Relaxed point defects in CaBi4O9 (P2/c)

Each is one defect in a periodic cell, named by the atoms that it adds and removes. Nearby atoms may have rearranged, and its site needn't be the most stable one. Unless it was free, the lattice is the bulk crystal's, which may come from another functional.

Ca in place of one O atom (Bi16Ca5O35, charge +2), loosely relaxed in r2SCAN:
56
Lattice="8.2485 -5.7123 0.019 -8.2485 -5.7123 -0.019 -0.9 -5.7123 -8.7428" pbc="T T T"
O -3.731 -8.602 -8.402
O -3.652 -11.649 -8.262
O 5.087 -11.616 -8.326
Bi 0.413 -9.756 -8.341
O -3.72 -14.343 -8.161
O -1.053 -13.86 -7.582
O -0.949 -8.127 -7.577
Bi -5.316 -12.95 -7.435
Bi 3.332 -12.479 -7.401
O -0.913 -10.974 -7.294
O -0.158 -5.033 -6.986
Ca -2.944 -9.955 -6.636
O 1.374 -9.156 -6.574
Ca -6.815 -9.107 -6.566
Ca 5.782 -9.982 -6.531
O -5.231 -10.736 -6.116
O 3.85 -11.05 -5.977
Bi -0.489 -12.516 -5.74
O -4.453 -8.123 -5.659
Bi -0.108 -7.331 -5.503
O 3.684 -8.031 -5.448
O -2.275 -11.629 -4.976
O -1.841 -8.645 -4.918
O 6.513 -8.604 -4.812
O -1.767 -5.945 -4.706
Bi 2.457 -9.937 -4.636
O -7.177 -8.92 -4.265
Bi -5.547 -10.326 -4.15
O 0.62 -11.364 -4.081
Bi -3.308 -7.256 -4.088
Bi 4.96 -7.494 -3.912
O 0.637 -8.534 -3.812
O 1.097 -5.813 -3.682
Bi -0.883 -9.951 -3.252
O -4.588 -5.929 -3.211
Bi -0.594 -4.383 -3.169
O -4.605 -8.85 -3.057
O 3.865 -5.933 -2.971
O 3.552 -8.696 -2.825
Ca -6.438 -7.236 -2.46
O 6.238 -7.972 -2.292
O -2.44 -7.875 -2.116
Ca 1.775 -7.258 -1.953
O -0.037 -11.746 -1.352
O -0.041 -8.943 -1.353
O -0.163 -5.988 -1.369
O 0.281 -3.235 -1.326
Bi -3.975 -4.335 -1.211
Bi 4.461 -4.067 -1.108
O -5.645 -5.732 -0.795
O 2.856 -2.749 -0.471
Bi -1.215 -1.808 -0.452
O 2.686 -5.451 -0.367
Bi -1.339 -7.273 -0.335
Bi 0.992 -10.295 -0.208
O 2.626 -8.896 -0.1

Ca in place of one O atom (Bi16Ca5O35, charge +4), loosely relaxed in r2SCAN:
56
Lattice="8.2485 -5.7123 0.019 -8.2485 -5.7123 -0.019 -0.9 -5.7123 -8.7428" pbc="T T T"
Bi 0.373 -9.78 -8.378
O -3.693 -11.623 -8.344
O -3.74 -8.585 -8.338
O -3.727 -14.324 -8.21
O 5.081 -11.616 -8.201
O -0.876 -8.075 -7.621
O -1.107 -13.763 -7.506
Bi -5.349 -12.94 -7.53
Bi 3.331 -12.503 -7.342
O -0.932 -10.904 -7.226
O -0.215 -5.013 -7.039
Ca -2.974 -9.942 -6.586
Ca -6.847 -9.142 -6.575
O 1.391 -9.135 -6.561
Ca 5.754 -9.946 -6.528
O -5.246 -10.73 -6.087
O 3.713 -10.9 -5.882
Bi -0.552 -12.516 -5.776
O -4.366 -8.044 -5.637
Bi -0.128 -7.231 -5.6
O 3.639 -8.064 -5.488
O -2.298 -11.622 -4.914
O -1.748 -8.615 -4.914
O 6.51 -8.591 -4.78
O -1.783 -5.915 -4.787
Bi 2.401 -9.779 -4.739
O -7.184 -8.94 -4.261
Bi -5.586 -10.375 -4.117
O 0.986 -11.193 -4.041
Bi -3.234 -7.264 -4.043
O 0.823 -8.526 -3.898
Bi 4.928 -7.521 -3.924
O 1.044 -5.827 -3.638
Bi -0.776 -9.88 -3.279
Bi -0.613 -4.384 -3.166
O -4.548 -8.935 -3.068
O -4.465 -5.952 -3.115
O 3.44 -8.922 -3.025
O 3.78 -6.052 -2.938
Ca -6.367 -7.261 -2.486
O 5.969 -8.054 -2.18
O -2.295 -7.956 -2.19
Ca 1.793 -7.262 -1.898
O -0.103 -11.76 -1.425
O -0.026 -8.931 -1.329
O -0.112 -5.947 -1.272
O 0.237 -3.207 -1.348
Bi -3.965 -4.385 -1.226
Bi 4.454 -4.154 -1.095
O -5.624 -5.817 -0.752
O 2.851 -2.807 -0.476
Bi -1.253 -1.807 -0.447
Bi 1.009 -10.362 -0.266
Bi -1.345 -7.262 -0.348
O 2.686 -5.475 -0.34
O 2.61 -8.93 -0.13

Ca in place of one O atom (Bi16Ca5O35, charge +3, atomic moments summing to 0.9 μB), loosely relaxed in r2SCAN:
56
Lattice="8.2485 -5.7123 0.019 -8.2485 -5.7123 -0.019 -0.9 -5.7123 -8.7428" pbc="T T T"
O -3.741 -8.6 -8.388
O -3.671 -11.628 -8.271
O 5.091 -11.622 -8.269
Bi 0.407 -9.76 -8.341
O -3.72 -14.326 -8.169
O -1.065 -13.824 -7.559
O -0.929 -8.114 -7.579
Bi -5.327 -12.942 -7.455
Bi 3.322 -12.483 -7.402
O -0.92 -10.965 -7.284
O -0.161 -5.027 -7.007
Ca -2.943 -9.941 -6.61
Ca -6.792 -9.128 -6.566
O 1.374 -9.148 -6.551
Ca 5.781 -9.975 -6.538
O -5.21 -10.734 -6.079
O 3.77 -10.949 -5.996
Bi -0.514 -12.537 -5.774
O -4.403 -8.066 -5.67
Bi -0.114 -7.3 -5.532
O 3.642 -8.055 -5.446
O -2.263 -11.626 -4.944
O -1.793 -8.633 -4.888
O 6.507 -8.602 -4.812
Bi 2.441 -9.903 -4.662
O -1.786 -5.931 -4.743
O -7.18 -8.936 -4.26
O 0.771 -11.302 -4.079
Bi -5.57 -10.359 -4.116
Bi -3.291 -7.252 -4.066
Bi 4.947 -7.506 -3.92
O 0.748 -8.57 -3.846
O 1.064 -5.834 -3.666
Bi -0.828 -9.948 -3.269
O -4.593 -5.89 -3.252
Bi -0.608 -4.384 -3.165
O -4.588 -8.872 -3.067
O 3.499 -8.801 -2.916
O 3.833 -5.986 -2.941
Ca -6.416 -7.25 -2.46
O 6.15 -8.008 -2.256
O -2.438 -7.867 -2.119
Ca 1.782 -7.262 -1.926
O -0.06 -11.754 -1.375
O -0.153 -5.984 -1.354
O -0.054 -8.937 -1.344
O 0.267 -3.23 -1.324
Bi -3.972 -4.36 -1.219
Bi 4.468 -4.074 -1.103
O -5.634 -5.761 -0.778
O 2.858 -2.76 -0.465
O 2.689 -5.45 -0.363
Bi -1.226 -1.815 -0.447
Bi -1.347 -7.254 -0.33
Bi 0.997 -10.313 -0.233
O 2.626 -8.906 -0.118

Ca in place of one O atom (Bi16Ca5O35, charge +5, atomic moments summing to 0.9 μB), loosely relaxed in r2SCAN:
56
Lattice="8.2485 -5.7123 0.019 -8.2485 -5.7123 -0.019 -0.9 -5.7123 -8.7428" pbc="T T T"
Bi 0.381 -9.787 -8.366
O -3.657 -11.619 -8.32
O -3.755 -8.574 -8.343
O -3.69 -14.321 -8.216
O 5.084 -11.607 -8.228
O -0.885 -8.077 -7.615
O -1.053 -13.747 -7.482
Bi -5.311 -12.945 -7.527
Bi 3.333 -12.493 -7.389
O -0.905 -10.895 -7.177
O -0.221 -5.032 -7.035
Ca -2.984 -9.945 -6.587
Ca -6.856 -9.144 -6.577
O 1.388 -9.08 -6.558
Ca 5.762 -9.945 -6.528
O -5.247 -10.746 -6.096
O 3.681 -10.892 -5.936
Bi -0.552 -12.501 -5.728
O -4.425 -8.031 -5.656
Bi -0.164 -7.233 -5.605
O 3.651 -8.07 -5.496
O -2.305 -11.611 -4.889
O -1.787 -8.61 -4.913
O 6.525 -8.58 -4.772
O -1.82 -5.908 -4.812
Bi 2.392 -9.784 -4.746
O -7.187 -8.948 -4.251
O 0.93 -11.206 -4.114
Bi -5.59 -10.387 -4.123
Bi -3.269 -7.26 -4.053
O 0.809 -8.542 -3.903
Bi 4.925 -7.518 -3.914
O 1.034 -5.847 -3.662
Bi -0.817 -9.86 -3.268
O -4.516 -5.925 -3.165
Bi -0.604 -4.389 -3.159
O -4.54 -8.937 -3.084
O 3.432 -8.923 -3.034
O 3.769 -6.054 -2.925
Ca -6.377 -7.274 -2.49
O 5.967 -8.072 -2.178
O -2.293 -7.922 -2.191
Ca 1.803 -7.274 -1.899
O -0.091 -11.766 -1.443
O -0.034 -8.936 -1.311
O 0.246 -3.212 -1.337
O -0.06 -5.924 -1.226
Bi -3.97 -4.39 -1.233
Bi 4.497 -4.14 -1.107
O -5.609 -5.843 -0.726
O 2.864 -2.833 -0.469
Bi -1.248 -1.806 -0.459
Bi 1.015 -10.382 -0.265
Bi -1.306 -7.259 -0.336
O 2.75 -5.497 -0.249
O 2.614 -8.944 -0.141

Bi in place of one Ca atom (Bi17Ca3O36, charge +3), loosely relaxed in r2SCAN:
56
Lattice="8.2485 -5.7123 0.019 -8.2485 -5.7123 -0.019 -0.9 -5.7123 -8.7428" pbc="T T T"
Bi 0.422 -15.347 -8.348
O -3.483 -11.751 -8.335
Bi 0.425 -9.711 -8.289
O -3.689 -8.642 -8.315
O 4.903 -11.688 -8.094
O -3.52 -14.509 -8.037
O -0.875 -13.722 -7.622
Bi 3.027 -12.94 -7.503
O -0.995 -8.123 -7.547
Bi -5.231 -12.769 -7.437
O -0.811 -5.14 -7.157
O -0.677 -10.979 -7.131
Ca -2.743 -10.05 -6.559
O -6.82 -8.92 -6.619
Bi 5.507 -10.198 -6.54
O 1.338 -8.918 -6.5
O -4.808 -10.983 -5.987
O 3.576 -10.854 -5.939
Bi -0.252 -12.771 -5.679
O -4.486 -8.129 -5.574
Bi -0.259 -7.226 -5.601
O 3.652 -8.02 -5.485
O 6.287 -8.794 -5.065
O -2.141 -5.976 -5.006
O -1.994 -11.748 -4.775
Bi -5.909 -9.712 -4.827
Bi 2.34 -9.634 -4.752
O -1.794 -8.634 -4.8
O 1.098 -11.162 -4.03
O 1.097 -5.468 -3.959
O -7.438 -8.482 -3.938
O 0.804 -8.451 -3.861
Bi -3.337 -7.446 -3.921
Bi 4.928 -7.415 -3.91
O -4.751 -9.006 -3.156
Bi -0.643 -10.032 -3.086
O 3.523 -8.991 -3.118
Bi -0.595 -4.317 -3.071
O -4.405 -6.082 -2.876
O 3.881 -6.094 -2.781
O 6.016 -8.187 -2.242
Ca -6.418 -7.114 -2.197
Ca 1.83 -7.051 -2.179
O -2.368 -8.186 -2.107
O -0.23 -6.101 -1.596
O -0.188 -11.799 -1.51
Bi -3.939 -4.316 -1.294
Bi 4.258 -4.321 -1.285
O 0.141 -8.994 -1.242
O 0.162 -3.294 -1.217
O 2.863 -8.453 -0.498
Bi -1.255 -1.732 -0.453
Bi -1.261 -7.418 -0.447
O 2.564 -5.47 -0.397
O 2.853 -2.771 -0.44
O -5.685 -5.449 -0.349

Bi in place of one Ca atom (Bi17Ca3O36, charge -1), loosely relaxed in r2SCAN:
56
Lattice="8.2485 -5.7123 0.019 -8.2485 -5.7123 -0.019 -0.9 -5.7123 -8.7428" pbc="T T T"
Bi 0.447 -15.44 -8.307
O -3.642 -14.355 -8.284
O -3.509 -11.696 -8.334
Bi 0.353 -9.778 -8.334
O 4.783 -11.736 -8.212
O -3.703 -8.715 -8.227
O -1.002 -13.888 -7.509
Bi -5.18 -12.884 -7.509
O -1.063 -8.21 -7.531
Bi 3.05 -12.997 -7.398
O -0.826 -11.177 -7.45
O -0.711 -5.34 -7.258
Ca -2.682 -10.064 -6.55
O -6.669 -9.197 -6.583
Bi 5.524 -10.059 -6.516
O 1.226 -9.16 -6.487
O -4.571 -11.217 -5.755
O 3.501 -11.143 -5.806
O 3.757 -8.365 -5.701
Bi -0.175 -12.847 -5.625
Bi -0.233 -7.219 -5.616
O -4.39 -8.285 -5.539
O 6.617 -8.644 -4.91
O -1.68 -11.527 -4.777
Bi 2.378 -9.769 -4.751
O -1.776 -8.631 -4.815
O -1.979 -5.949 -4.828
Bi -5.746 -9.899 -4.644
Bi 4.854 -7.135 -4.05
O 0.909 -5.492 -4.112
O 1.092 -11.183 -3.873
O -7.304 -8.522 -3.908
O 0.828 -8.484 -3.913
Bi -3.285 -7.366 -3.926
Bi -0.659 -4.191 -3.201
Bi -0.647 -10.032 -3.101
O 3.4 -8.91 -3.117
O -4.744 -8.772 -3.061
O 3.461 -5.625 -3.019
O -4.401 -5.966 -2.949
O -2.291 -8.054 -2.155
Ca -6.39 -7.061 -2.178
Ca 1.796 -7.091 -2.2
O 5.856 -8.002 -2.099
O -0.191 -6.075 -1.608
O -0.179 -11.806 -1.485
Bi -3.935 -4.199 -1.353
Bi 4.229 -4.293 -1.299
O 0.186 -8.96 -1.196
O 0.176 -3.253 -1.248
O 2.828 -8.429 -0.462
O -5.633 -5.428 -0.474
Bi -1.228 -7.351 -0.419
O 2.812 -2.793 -0.415
Bi -1.301 -1.724 -0.433
O 2.606 -5.487 -0.335

Bi in place of one Ca atom (Bi17Ca3O36, charge -3), loosely relaxed in r2SCAN:
56
Lattice="8.2485 -5.7123 0.019 -8.2485 -5.7123 -0.019 -0.9 -5.7123 -8.7428" pbc="T T T"
O -3.587 -11.598 -8.515
Bi 0.431 -15.412 -8.346
O -3.628 -14.237 -8.279
Bi 0.291 -9.828 -8.339
O 4.771 -11.725 -8.218
O -3.716 -8.713 -8.241
O -1.028 -13.89 -7.505
Bi -5.145 -12.779 -7.477
O -0.953 -11.203 -7.481
O -1.09 -8.211 -7.525
Bi 3.045 -13.004 -7.388
O -0.719 -5.322 -7.274
O -6.713 -9.18 -6.675
Bi 5.522 -10.066 -6.549
Ca -2.69 -10.016 -6.517
O 1.084 -9.316 -6.432
O -4.413 -11.417 -5.84
O 3.495 -11.183 -5.785
O 3.679 -8.429 -5.75
O -4.266 -8.218 -5.584
Bi -0.213 -7.203 -5.583
Bi -0.161 -12.922 -5.523
O 6.574 -8.701 -4.951
O -2.002 -5.964 -4.913
Bi 2.357 -9.806 -4.76
O -1.74 -8.638 -4.782
O -1.652 -11.543 -4.714
Bi -5.75 -9.959 -4.65
Bi 4.827 -7.131 -4.094
O 0.764 -5.597 -4.047
O 0.82 -8.496 -3.909
Bi -3.283 -7.344 -3.924
O 1.08 -11.189 -3.83
O -7.501 -8.43 -3.826
Bi -0.711 -4.207 -3.174
Bi -0.67 -9.995 -3.086
O 3.354 -8.899 -3.14
O -4.682 -8.678 -2.971
O -4.393 -5.912 -2.973
O 3.542 -5.689 -2.902
O -2.12 -7.916 -2.207
Ca -6.399 -7.073 -2.169
Ca 1.802 -7.093 -2.227
O 5.864 -7.937 -2.111
O -0.054 -5.981 -1.477
O -0.152 -11.763 -1.407
Bi -3.947 -4.17 -1.381
Bi 4.204 -4.272 -1.27
O 0.188 -8.905 -1.21
O 0.143 -3.25 -1.244
O 2.831 -8.398 -0.511
O -5.641 -5.401 -0.514
Bi -1.192 -7.243 -0.38
O 2.73 -2.829 -0.385
Bi -1.305 -1.711 -0.43
O 2.615 -5.498 -0.284

Bi in place of one Ca atom (Bi17Ca3O36, charge +2, atomic moments summing to 0.9 μB), relaxed in r2SCAN:
56
Lattice="8.2485 -5.7123 0.019 -8.2485 -5.7123 -0.019 -0.9 -5.7123 -8.7428" pbc="T T T"
Bi 0.413 -15.373 -8.339
O -3.494 -11.704 -8.347
Bi 0.413 -9.712 -8.295
O -3.7 -8.653 -8.298
O -3.63 -14.426 -8.172
O 4.848 -11.687 -8.188
O -0.979 -13.797 -7.569
Bi 3.03 -12.921 -7.499
Bi -5.22 -12.793 -7.463
O -1.017 -8.136 -7.535
O -0.687 -11.004 -7.168
O -0.756 -5.222 -7.182
Ca -2.741 -10.051 -6.56
O -6.839 -8.936 -6.606
Bi 5.506 -10.133 -6.54
O 1.356 -8.936 -6.514
O -4.794 -11.005 -5.948
O 3.52 -10.936 -5.919
Bi -0.264 -12.794 -5.656
O -4.468 -8.137 -5.583
Bi -0.265 -7.208 -5.6
O 3.744 -8.086 -5.532
O 6.393 -8.713 -4.927
O -2.084 -5.974 -4.912
O -1.991 -11.704 -4.773
Bi -5.899 -9.714 -4.824
Bi 2.352 -9.661 -4.761
O -1.784 -8.652 -4.82
O 1.087 -11.157 -4
O 1.089 -5.462 -3.961
O -7.413 -8.475 -3.925
O 0.825 -8.457 -3.867
Bi -3.314 -7.435 -3.932
Bi 4.948 -7.403 -3.911
O -4.739 -8.999 -3.165
Bi -0.646 -10.021 -3.088
O 3.53 -8.985 -3.134
Bi -0.603 -4.3 -3.08
O -4.397 -6.092 -2.865
O 3.878 -6.1 -2.785
O 5.997 -8.17 -2.209
Ca -6.417 -7.096 -2.198
Ca 1.83 -7.056 -2.179
O -2.337 -8.172 -2.148
O -0.22 -6.102 -1.577
O -0.191 -11.805 -1.514
Bi -3.94 -4.308 -1.289
Bi 4.266 -4.3 -1.278
O 0.133 -8.986 -1.224
O 0.153 -3.286 -1.212
O 2.839 -8.455 -0.492
O 2.828 -2.763 -0.453
Bi -1.287 -7.405 -0.446
O 2.572 -5.461 -0.397
O -5.672 -5.444 -0.376
Bi -1.271 -1.724 -0.444

Bi in place of one Ca atom (Bi17Ca3O36, charge -2, atomic moments summing to 0.9 μB), loosely relaxed in r2SCAN:
56
Lattice="8.2485 -5.7123 0.019 -8.2485 -5.7123 -0.019 -0.9 -5.7123 -8.7428" pbc="T T T"
O -3.572 -11.63 -8.439
Bi 0.439 -15.424 -8.332
O -3.65 -14.276 -8.286
Bi 0.308 -9.814 -8.341
O 4.778 -11.72 -8.2
O -3.707 -8.707 -8.223
O -1.029 -13.901 -7.497
Bi -5.174 -12.812 -7.49
O -0.923 -11.212 -7.504
O -1.078 -8.211 -7.529
Bi 3.044 -13.003 -7.387
O -0.711 -5.33 -7.26
O -6.676 -9.195 -6.649
Bi 5.523 -10.066 -6.54
Ca -2.686 -10.035 -6.528
O 1.118 -9.279 -6.445
O -4.475 -11.348 -5.778
O 3.507 -11.166 -5.792
O 3.697 -8.389 -5.726
Bi -0.168 -12.893 -5.553
O -4.331 -8.249 -5.553
Bi -0.221 -7.221 -5.606
O 6.569 -8.655 -4.921
O -1.987 -5.959 -4.885
Bi 2.368 -9.796 -4.755
O -1.755 -8.634 -4.799
O -1.664 -11.536 -4.742
Bi -5.743 -9.94 -4.637
Bi 4.833 -7.133 -4.088
O 0.823 -5.542 -4.062
O -7.43 -8.471 -3.867
O 0.829 -8.491 -3.901
Bi -3.284 -7.346 -3.922
O 1.081 -11.189 -3.845
Bi -0.694 -4.204 -3.176
Bi -0.663 -9.999 -3.086
O 3.397 -8.899 -3.144
O -4.716 -8.711 -3.009
O -4.401 -5.926 -2.963
O 3.499 -5.643 -2.98
O -2.19 -7.973 -2.183
Ca -6.397 -7.059 -2.172
Ca 1.802 -7.086 -2.209
O 5.829 -7.931 -2.089
O -0.12 -6.015 -1.543
O -0.159 -11.77 -1.428
Bi -3.936 -4.172 -1.368
Bi 4.212 -4.265 -1.277
O 0.184 -8.917 -1.199
O 0.148 -3.246 -1.247
O 2.831 -8.408 -0.498
O -5.634 -5.41 -0.501
Bi -1.206 -7.275 -0.383
O 2.76 -2.81 -0.386
Bi -1.308 -1.704 -0.429
O 2.602 -5.49 -0.326

Bi in place of one O atom (Bi17Ca4O35, charge +1), loosely relaxed in r2SCAN:
56
Lattice="8.2485 -5.7123 0.019 -8.2485 -5.7123 -0.019 -0.9 -5.7123 -8.7428" pbc="T T T"
Bi 0.437 -15.474 -8.362
O -3.696 -14.213 -8.384
O 4.728 -11.693 -8.431
O -3.616 -11.553 -8.374
Bi 0.291 -9.77 -8.336
O -3.762 -8.677 -8.197
O -1.041 -13.881 -7.575
Bi -5.233 -12.962 -7.454
O -1.149 -8.2 -7.542
Bi 3.088 -12.842 -7.365
O -0.84 -11.137 -7.35
O -0.624 -5.381 -7.239
Ca 5.629 -9.983 -7.058
O -6.655 -9.133 -6.668
Ca -2.724 -10.068 -6.546
O 1.123 -9.041 -6.506
O 3.865 -11.104 -5.884
O 3.869 -8.333 -5.727
Bi -0.308 -12.881 -5.626
O -4.591 -11.222 -5.595
O -4.413 -8.292 -5.565
Bi -0.278 -7.19 -5.596
O 6.646 -8.929 -5.01
O -1.919 -11.623 -4.881
O -1.774 -8.738 -4.861
Bi -5.845 -9.802 -4.779
Bi 2.019 -9.763 -4.764
O -1.996 -6.061 -4.588
Bi 4.848 -10.164 -4.227
O 0.972 -5.468 -4.074
O 0.75 -11.3 -4.008
Bi 4.715 -6.993 -4.049
O -7.274 -8.445 -3.929
Bi -3.273 -7.646 -3.889
O 0.659 -8.403 -3.755
O -4.757 -8.945 -3.084
Bi -0.522 -4.118 -3.116
O -4.363 -6.132 -3.009
Bi -0.753 -10.039 -2.947
O 3.477 -5.808 -2.753
O -2.169 -8.072 -2.179
O 6.054 -7.932 -2.162
Ca -6.366 -7.063 -2.151
Ca 1.662 -7.002 -2.075
O -0.21 -5.866 -1.422
O 0.006 -11.637 -1.301
O 0.298 -3.132 -1.279
O 0.172 -8.911 -1.207
Bi 4.189 -4.401 -1.22
Bi -3.776 -4.238 -0.953
O 2.838 -8.48 -0.569
Bi -1.226 -1.632 -0.471
Bi -1.268 -7.257 -0.397
O -5.5 -5.449 -0.359
O 2.788 -2.815 -0.359
O 2.576 -5.515 -0.187

Bi in place of one O atom (Bi17Ca4O35, charge +3), loosely relaxed in r2SCAN:
56
Lattice="8.2485 -5.7123 0.019 -8.2485 -5.7123 -0.019 -0.9 -5.7123 -8.7428" pbc="T T T"
O 4.698 -11.699 -8.489
O -3.7 -11.503 -8.515
Bi 0.411 -15.558 -8.412
Bi 0.257 -9.783 -8.377
O -3.743 -8.66 -8.366
O -3.645 -14.092 -8.176
Bi -5.345 -12.816 -7.683
O -0.926 -13.964 -7.575
O -1.172 -8.231 -7.601
Bi 2.995 -12.953 -7.549
O -0.997 -11.252 -7.549
Ca 5.717 -10.075 -7.147
O -0.453 -5.328 -7
O -6.463 -9.241 -6.826
Ca -2.764 -10.023 -6.607
O 1.089 -9.147 -6.57
O 3.951 -10.628 -5.913
Bi -0.363 -12.837 -5.63
O -4.412 -8.237 -5.635
Bi -0.28 -7.299 -5.614
O -4.496 -11.311 -5.501
O 6.046 -8.347 -5.179
Bi -5.82 -9.786 -4.892
O -1.858 -11.437 -4.827
Bi 1.957 -9.944 -4.785
O -1.82 -8.796 -4.84
O -1.983 -6.152 -4.728
Bi 4.96 -10.136 -4.156
O -7.364 -8.53 -4.106
Bi 4.894 -6.862 -3.977
O 1.193 -5.537 -3.994
O 3.449 -8.384 -3.872
Bi -3.292 -7.648 -3.905
O 0.651 -11.399 -3.833
O 0.574 -8.523 -3.799
O -4.522 -6.117 -3.22
O -4.76 -9.039 -3.139
Bi -0.391 -4.345 -3.079
Bi -0.813 -10.001 -2.929
O 3.872 -5.99 -2.459
O 6.208 -7.819 -2.414
Ca 1.838 -7.175 -2.27
Ca -6.456 -7.086 -2.262
O -2.313 -7.99 -2.067
O -0.083 -5.964 -1.567
O 0.232 -3.186 -1.34
O 0.195 -8.874 -1.23
O 0.069 -11.578 -1.079
Bi -3.805 -4.255 -1.082
Bi 4.26 -4.265 -1.145
O 2.847 -8.525 -0.544
Bi -1.261 -1.63 -0.543
O -5.442 -5.534 -0.383
O 2.747 -2.682 -0.404
Bi -1.167 -7.196 -0.332
O 2.577 -5.438 -0.278

Bi in place of one O atom (Bi17Ca4O35, charge +5), loosely relaxed in r2SCAN:
56
Lattice="8.2485 -5.7123 0.019 -8.2485 -5.7123 -0.019 -0.9 -5.7123 -8.7428" pbc="T T T"
Bi 0.38 -9.75 -8.381
O -3.73 -11.643 -8.336
O -3.726 -8.536 -8.328
O -3.757 -14.351 -8.19
O 5.26 -11.577 -8.187
O -0.735 -7.95 -7.687
Bi -5.389 -12.966 -7.571
O -1.144 -13.695 -7.487
Bi 3.452 -12.362 -7.323
O -1.035 -10.839 -7.33
O -8.296 -10.572 -7.002
Ca -3.035 -9.908 -6.59
O 1.387 -9.166 -6.556
Bi -6.849 -8.955 -6.574
Ca 5.821 -9.916 -6.53
O -5.41 -10.573 -6.146
Bi -0.674 -12.373 -5.797
O 3.812 -10.826 -5.789
O -4.328 -7.975 -5.653
Bi -0.087 -7.259 -5.557
O 3.487 -7.927 -5.413
O -2.478 -11.58 -4.931
O -1.72 -8.642 -4.931
O 6.493 -8.542 -4.796
O -1.745 -5.934 -4.793
Bi 2.395 -9.749 -4.732
O -7.179 -9.003 -4.265
Bi -5.602 -10.465 -4.086
O 1.049 -11.197 -4.039
Bi -3.182 -7.296 -4.039
O 0.811 -8.529 -3.852
Bi 4.898 -7.542 -3.908
O 1.016 -5.868 -3.619
Bi -0.771 -9.891 -3.248
Bi -0.662 -4.413 -3.161
O -4.545 -8.997 -3.126
O 3.457 -8.975 -3.01
O -4.355 -6.043 -2.989
O 3.746 -6.103 -2.878
Ca -6.338 -7.288 -2.54
O -2.298 -8.107 -2.187
O 5.974 -8.087 -2.184
Ca 1.763 -7.287 -1.846
O -0.061 -11.816 -1.486
O -0.229 -6.046 -1.412
O 0.222 -3.262 -1.362
O -0.033 -8.997 -1.267
Bi -3.912 -4.417 -1.232
Bi 4.451 -4.164 -1.123
O -5.588 -5.864 -0.77
O 2.861 -2.813 -0.517
Bi -1.222 -1.83 -0.465
Bi 1.033 -10.455 -0.301
Bi -1.396 -7.293 -0.348
O 2.622 -5.485 -0.335
O 2.611 -8.997 -0.134

Bi in place of one O atom (Bi17Ca4O35, charge +7), loosely relaxed in r2SCAN:
56
Lattice="8.2485 -5.7123 0.019 -8.2485 -5.7123 -0.019 -0.9 -5.7123 -8.7428" pbc="T T T"
Bi -7.595 -11.99 -8.649
O 5.026 -11.681 -8.461
O -3.575 -11.693 -8.399
O -3.707 -14.494 -8.323
Bi 0.44 -9.817 -8.22
O -3.644 -8.741 -8.214
Bi 0.266 -14.602 -8.09
O -0.61 -7.694 -7.646
O -1.322 -13.476 -7.392
Bi 3.242 -12.701 -7.441
Bi -5.035 -13.104 -7.339
O -8.522 -10.627 -7.178
O -0.642 -10.918 -6.832
O 1.622 -9.087 -6.566
O 1.238 -13.661 -6.482
Ca -2.879 -10.149 -6.504
Ca 5.633 -10.081 -6.539
O -5.176 -10.907 -6.315
O 3.688 -11.193 -5.764
O -4.378 -8.241 -5.632
Bi -0.394 -12.656 -5.506
O 3.924 -8.287 -5.52
Bi -0.091 -7.235 -5.339
Bi 2.468 -9.896 -4.759
Bi -5.919 -9.753 -4.833
O -1.685 -8.692 -4.836
O 6.545 -8.57 -4.797
O -1.827 -5.979 -4.698
O -2.034 -11.611 -4.626
O 0.897 -11.384 -4.284
O -7.532 -8.588 -4.102
Bi -3.282 -7.382 -4.03
Bi 4.959 -7.504 -3.858
O 1.105 -5.539 -3.935
O 0.918 -8.681 -3.834
Bi -0.744 -9.954 -3.151
O -4.808 -9.021 -3.212
O 3.514 -9.013 -3.101
Bi -0.669 -4.493 -3.117
O -4.401 -6.052 -2.92
O 3.905 -6.1 -2.858
Ca -6.341 -7.284 -2.74
O -2.415 -8.319 -2.287
Ca 1.879 -7.117 -2.216
O 5.859 -8.362 -2.105
O -0.306 -6.312 -1.818
O 0.115 -12.12 -1.461
Bi 4.235 -4.34 -1.352
Bi -3.799 -4.218 -1.225
O 0.016 -8.935 -1.064
O -0.175 -3.678 -0.914
Bi -1.496 -7.408 -0.589
O 2.54 -2.661 -0.536
Bi -1.301 -1.904 -0.453
O 2.869 -8.564 -0.422
O 2.548 -5.541 -0.335

Bi in place of one O atom (Bi17Ca4O35, charge -1), loosely relaxed in r2SCAN:
56
Lattice="8.2485 -5.7123 0.019 -8.2485 -5.7123 -0.019 -0.9 -5.7123 -8.7428" pbc="T T T"
O 4.674 -11.635 -8.463
Bi 0.307 -15.569 -8.414
O -3.742 -14.229 -8.412
O -3.644 -11.586 -8.332
Bi 0.277 -9.731 -8.35
O -3.665 -8.623 -8.312
O -1.115 -13.893 -7.606
Bi 3.063 -13.005 -7.491
O -1.101 -8.122 -7.537
Bi -5.248 -13.031 -7.394
O -0.86 -11.087 -7.367
O -0.764 -5.358 -7.162
Ca 5.515 -9.952 -7.019
O -6.835 -9.176 -6.701
Ca -2.741 -10.062 -6.546
O 1.177 -9.104 -6.528
O -4.477 -8.547 -5.778
O 3.923 -8.51 -5.76
Bi -0.3 -12.878 -5.658
O 4.053 -11.343 -5.731
O -4.654 -11.346 -5.571
Bi -0.267 -7.152 -5.57
O 6.668 -8.828 -5.004
O -1.939 -11.59 -4.916
Bi -5.888 -9.823 -4.858
O -1.648 -8.729 -4.915
Bi 2.043 -9.86 -4.773
O -1.73 -5.904 -4.399
Bi 4.908 -10.192 -4.17
O 0.691 -11.312 -3.993
O -7.284 -8.391 -4.014
Bi -3.373 -7.559 -3.996
Bi 4.796 -7.056 -4.04
O 1.037 -5.44 -3.93
O 0.776 -8.422 -3.761
O -4.886 -9.065 -3.125
Bi -0.508 -4.065 -3.117
Bi -0.796 -9.895 -3.041
O -4.509 -5.811 -2.772
O 3.628 -6.019 -2.613
O 6.257 -7.686 -2.279
O -2.151 -8.038 -2.192
Ca -6.397 -7.051 -2.183
Ca 1.677 -6.984 -2.041
O -0.222 -5.832 -1.404
O 0.205 -8.842 -1.257
Bi 4.166 -4.38 -1.278
O 0.284 -3.063 -1.27
O 0.123 -11.495 -1.154
Bi -3.845 -4.411 -0.977
O 2.825 -8.558 -0.543
Bi -1.203 -1.532 -0.453
Bi -1.302 -7.268 -0.441
O 2.762 -2.772 -0.37
O -5.502 -5.517 -0.171
O 2.539 -5.479 -0.241
